Relaxed structures: Fm-3m Pd(110) on Pm-3m SrTiO3(110)

2 cells of Pd(110) on 1 of SrTiO3(110), with [001] along [001]; the film is strained by +0.1% and +0.1% in the plane and +0.1% along its normal. The learned potential PET-MAD placed the film on the substrate, for up to three pairs of terminations. DFT then relaxed up to 6 Å on each side of the interface, with the rest of the substrate held and the rest of the film rigid, and the same atoms of each slab alone.

The interface (O21Pd18Sr7Ti7), relaxed in r2SCAN+rVV10:
53
Lattice="3.902 0 0 0 5.5182 0 0 0 44.8" pbc="T T F"
O 1.954 4.438 6.764
O 0.002 2.602 7.67
Sr 0.001 0.075 7.846
Ti 1.952 3.034 7.793
O 1.952 1.203 9.083
O 1.95 3.964 9.343
Ti 1.953 0.065 10.57
Sr 0.001 2.793 10.616
O 0 5.502 10.578
O 1.951 1.38 11.963
O 1.951 4.139 11.963
Sr 0 0 13.342
O 0 2.759 13.342
Ti 1.951 2.759 13.342
O 1.951 1.38 14.722
O 1.951 4.139 14.722
O 0 0 16.101
Ti 1.951 0 16.101
Sr 0 2.759 16.101
O 1.951 1.38 17.481
O 1.951 4.139 17.481
Sr 0 0 18.86
O 0 2.759 18.86
Ti 1.951 2.759 18.86
O 1.952 4.17 20.168
O 1.951 1.406 20.31
Ti 1.944 0.007 21.634
Sr 3.9 2.747 21.568
O 0.001 5.478 21.62
O 1.951 3.879 22.785
O 1.951 1.125 23.171
Ti 1.949 2.856 24.297
O 0 2.6 24.358
Sr 3.9 0.051 24.466
O 1.95 4.372 25.319
Pd 1.936 1.696 27.112
Pd 1.936 4.436 27.299
Pd 3.887 0.333 28.467
Pd 3.887 3.037 28.493
Pd 1.935 1.674 29.89
Pd 1.935 4.439 29.874
Pd 3.886 0.288 31.258
Pd 3.886 3.048 31.266
Pd 1.935 1.663 32.64
Pd 1.935 4.422 32.64
Pd 3.887 0.283 33.985
Pd 3.887 3.042 33.985
Pd 1.936 1.664 35.355
Pd 1.936 4.423 35.355
Pd 3.888 0.282 36.767
Pd 3.888 3.041 36.767
Pd 1.938 1.66 38.032
Pd 1.938 4.419 38.032

The strained slab of Fm-3m Pd(110) alone (Pd18), relaxed in r2SCAN+rVV10:
18
Lattice="3.902 0 0 0 5.5182 0 0 0 24" pbc="T T F"
Pd 1.929 1.621 6.61
Pd 1.929 4.38 6.61
Pd 3.88 0.242 7.857
Pd 3.88 3.001 7.857
Pd 1.929 1.622 9.272
Pd 1.929 4.381 9.273
Pd 3.88 0.242 10.638
Pd 3.88 3.001 10.638
Pd 1.929 1.621 12.008
Pd 1.929 4.38 12.008
Pd 3.881 0.241 13.353
Pd 3.881 3 13.353
Pd 1.93 1.622 14.723
Pd 1.93 4.381 14.723
Pd 3.882 0.24 16.135
Pd 3.882 2.999 16.135
Pd 1.932 1.618 17.4
Pd 1.932 4.377 17.4
